Relaxed point defects in SmBiOS2 (P4/nmm)

Each is one defect in a periodic cell, named by the atoms that it adds and removes. Nearby atoms may have rearranged, and its site needn't be the most stable one. Unless it was free, the lattice is the bulk crystal's, which may come from another functional.

Bi in place of one O atom (Bi17O15S32Sm16, charge +4, atomic moments summing to 0.7 μB), relaxed in r2SCAN+rVV10:
80
Lattice="7.902 7.902 0 -7.902 7.902 0 0 0 13.9389" pbc="T T T"
O -0.97 8.89 0.023
O 3.027 8.89 -0.001
Bi -6.588 8.889 0.221
Sm -2.962 4.948 1.107
Sm 1.018 4.98 1.082
Sm 5.028 8.89 1.118
Sm -2.962 12.831 1.107
Sm 1.018 12.799 1.082
Sm 1.05 8.89 1.172
Sm -2.823 8.89 1.252
S 3.016 6.891 2.546
S 3.015 10.889 2.546
S -0.984 6.896 2.557
S -0.984 10.884 2.557
S -0.979 2.978 2.707
S -5.003 6.989 2.671
S -5.003 10.79 2.671
S -0.979 14.802 2.707
Sm 0.851 0.988 3.152
Bi 2.938 6.937 5.047
Bi 2.938 10.842 5.047
Bi -0.958 6.937 5.071
Bi -0.958 10.842 5.071
Bi -1.091 3.063 5.321
Bi 6.811 6.815 5.321
Bi -4.876 6.861 5.264
Bi -4.876 10.918 5.264
S 0.941 4.942 5.448
S 0.954 8.89 5.397
S 0.941 12.837 5.448
S -3.011 4.949 5.474
S 4.891 4.929 5.474
S -3.015 8.89 5.467
S 4.901 8.89 5.471
S 0.932 0.988 5.775
S -1.048 6.912 8.391
S 2.92 6.93 8.385
S 2.92 10.849 8.385
S -1.048 10.867 8.391
S -1.029 2.961 8.468
S 2.916 2.965 8.473
S -4.986 6.913 8.473
S 6.873 6.916 8.468
Bi -2.933 4.927 8.732
Bi 1.005 5.006 8.74
Bi 1.005 12.773 8.74
Bi -2.933 12.853 8.732
Bi -6.861 8.89 8.825
Bi -2.93 8.89 8.812
Bi 1.011 8.89 8.796
Bi 4.935 8.89 8.788
S 0.988 5.053 11.248
S 0.988 12.727 11.248
S -2.906 4.897 11.26
S -6.748 8.89 11.34
S -2.993 8.89 11.337
S 0.988 8.89 11.306
S 4.991 8.89 11.301
S -2.906 12.883 11.26
Sm 3.056 3.241 12.42
Sm -4.845 6.636 12.42
Sm -1.006 3.059 12.606
Sm -1.006 14.72 12.606
Sm -0.976 6.964 12.722
Sm 2.997 6.985 12.699
Sm -0.976 10.815 12.722
Sm 2.997 10.795 12.699
O 1.069 3.12 13.651
O 1.069 14.659 13.651
O -0.813 0.988 13.774
O 3.017 4.996 13.84
O 3.017 12.784 13.84
O -2.879 2.947 13.892
O -1.002 4.989 13.885
O 1.011 6.942 13.888
O 5.023 6.931 13.892
O -3.111 7.032 13.888
O -3.112 10.747 13.888
O 1.011 10.837 13.888
O -1.002 12.791 13.885

One O vacancy (Bi32O31S64Sm32, charge +2), relaxed in r2SCAN+rVV10:
159
Lattice="-15.8039 0 0 0 -15.8039 0 -7.902 -7.902 13.9389" pbc="T T T"
O -14.659 -12.998 0
O -0.934 -10.919 0
O -14.804 -8.899 0.014
O -10.874 -8.899 0.01
O -2.947 -8.906 0
O -12.84 -6.914 0.015
O -4.938 -6.915 0
O -0.977 -6.915 0.002
O -14.805 -4.929 0.015
O -10.875 -4.928 0.012
O -6.929 -4.924 0
O -2.948 -4.924 0.004
O -4.939 -2.953 0.004
O -8.943 -2.911 0.001
O -0.934 -2.911 0.005
O -14.66 -0.832 0.003
O -11.022 -0.831 0.001
O -8.882 -14.816 0.056
O -0.996 -14.817 0.058
Sm -6.873 -14.817 1.19
Sm -3.006 -14.817 1.19
Sm -14.784 -10.89 1.167
Sm -10.896 -10.89 1.165
Sm -6.923 -10.88 1.163
Sm -2.957 -10.881 1.166
Sm -14.817 -6.914 1.194
Sm -10.862 -6.914 1.192
Sm -6.922 -6.916 1.169
Sm -2.958 -6.917 1.174
Sm -6.923 -2.95 1.169
Sm -2.957 -2.95 1.172
Sm -14.784 -2.939 1.173
Sm -10.897 -2.939 1.168
Sm -14.991 -14.816 1.367
Sm -10.691 -14.814 1.365
S -16.81 -16.802 2.618
S -8.871 -16.802 2.616
S -4.94 -16.798 2.604
S -12.841 -16.716 2.562
S -12.841 -12.915 2.56
S -16.81 -12.829 2.615
S -8.873 -12.828 2.616
S -4.94 -12.833 2.602
S -16.785 -8.906 2.595
S -12.839 -8.926 2.599
S -8.898 -8.906 2.592
S -4.94 -8.893 2.6
S -16.785 -4.923 2.596
S -12.841 -4.902 2.6
S -8.897 -4.923 2.595
S -4.941 -4.937 2.602
Bi -16.797 -16.797 5.15
Bi -12.84 -16.782 5.1
Bi -8.884 -16.796 5.148
Bi -4.939 -16.79 5.119
Bi -16.797 -12.834 5.148
Bi -12.84 -12.849 5.099
Bi -8.884 -12.834 5.149
Bi -4.938 -12.84 5.117
Bi -16.784 -8.888 5.101
Bi -12.84 -8.892 5.112
Bi -8.896 -8.888 5.098
Bi -4.938 -8.878 5.103
Bi -16.784 -4.939 5.102
Bi -12.839 -4.935 5.113
Bi -8.896 -4.94 5.101
Bi -4.939 -4.949 5.105
S -14.817 -14.814 5.429
S -10.864 -14.814 5.429
S -18.764 -18.763 5.477
S -14.811 -18.756 5.46
S -10.868 -18.757 5.455
S -6.917 -18.763 5.479
S -18.766 -14.813 5.47
S -6.915 -14.814 5.471
S -18.764 -10.865 5.48
S -14.812 -10.872 5.454
S -10.869 -10.872 5.462
S -6.918 -10.865 5.478
S -18.767 -6.913 5.487
S -14.812 -6.913 5.456
S -10.868 -6.912 5.457
S -6.915 -6.913 5.487
S -16.793 -16.799 8.462
S -12.84 -16.795 8.453
S -8.887 -16.797 8.46
S -4.939 -16.796 8.469
S -16.793 -12.841 8.46
S -12.839 -12.843 8.452
S -8.887 -12.84 8.461
S -4.938 -12.843 8.468
S -16.8 -8.889 8.485
S -12.84 -8.889 8.484
S -8.88 -8.889 8.479
S -4.938 -8.894 8.51
S -16.8 -4.946 8.479
S -12.839 -4.946 8.483
S -8.881 -4.946 8.486
S -4.938 -4.941 8.511
Bi -18.761 -18.764 8.79
Bi -14.814 -18.776 8.838
Bi -10.866 -18.776 8.839
Bi -6.919 -18.764 8.792
Bi -18.767 -14.818 8.821
Bi -14.805 -14.817 8.835
Bi -10.875 -14.819 8.836
Bi -6.914 -14.818 8.823
Bi -18.762 -10.873 8.792
Bi -14.814 -10.861 8.839
Bi -10.865 -10.86 8.841
Bi -6.92 -10.873 8.792
Bi -18.776 -6.916 8.84
Bi -14.819 -6.917 8.827
Bi -10.862 -6.917 8.828
Bi -6.905 -6.917 8.841
S -18.755 -18.751 11.322
S -14.83 -18.776 11.344
S -10.848 -18.776 11.344
S -6.925 -18.749 11.324
S -18.759 -14.817 11.336
S -14.816 -14.816 11.338
S -10.861 -14.817 11.339
S -6.92 -14.816 11.338
S -18.756 -10.884 11.324
S -14.831 -10.859 11.345
S -10.847 -10.859 11.347
S -6.925 -10.884 11.324
S -14.852 -6.916 11.34
S -10.828 -6.917 11.341
S -18.843 -6.916 11.378
S -6.84 -6.916 11.379
Sm -20.742 -20.57 12.572
Sm -20.744 -9.065 12.575
Sm -12.841 -20.742 12.745
Sm -20.741 -16.75 12.75
Sm -20.742 -12.882 12.75
Sm -12.84 -8.894 12.748
Sm -16.816 -20.775 12.767
Sm -8.865 -20.775 12.772
Sm -16.804 -16.799 12.767
Sm -12.838 -16.797 12.766
Sm -8.874 -16.798 12.774
Sm -16.805 -12.832 12.771
Sm -12.838 -12.833 12.771
Sm -8.875 -12.832 12.777
Sm -16.816 -8.858 12.773
Sm -8.865 -8.859 12.775
O -12.841 -22.719 13.924
O -18.922 -20.898 13.937
O -14.826 -20.754 13.925
O -10.855 -20.754 13.926
O -20.742 -18.76 13.881
O -16.844 -18.821 13.935
O -12.84 -18.778 13.937
O -14.831 -16.807 13.936
O -16.802 -14.816 13.936
O -20.743 -10.873 13.884
O -14.826 -8.88 13.928
O -10.856 -8.881 13.929
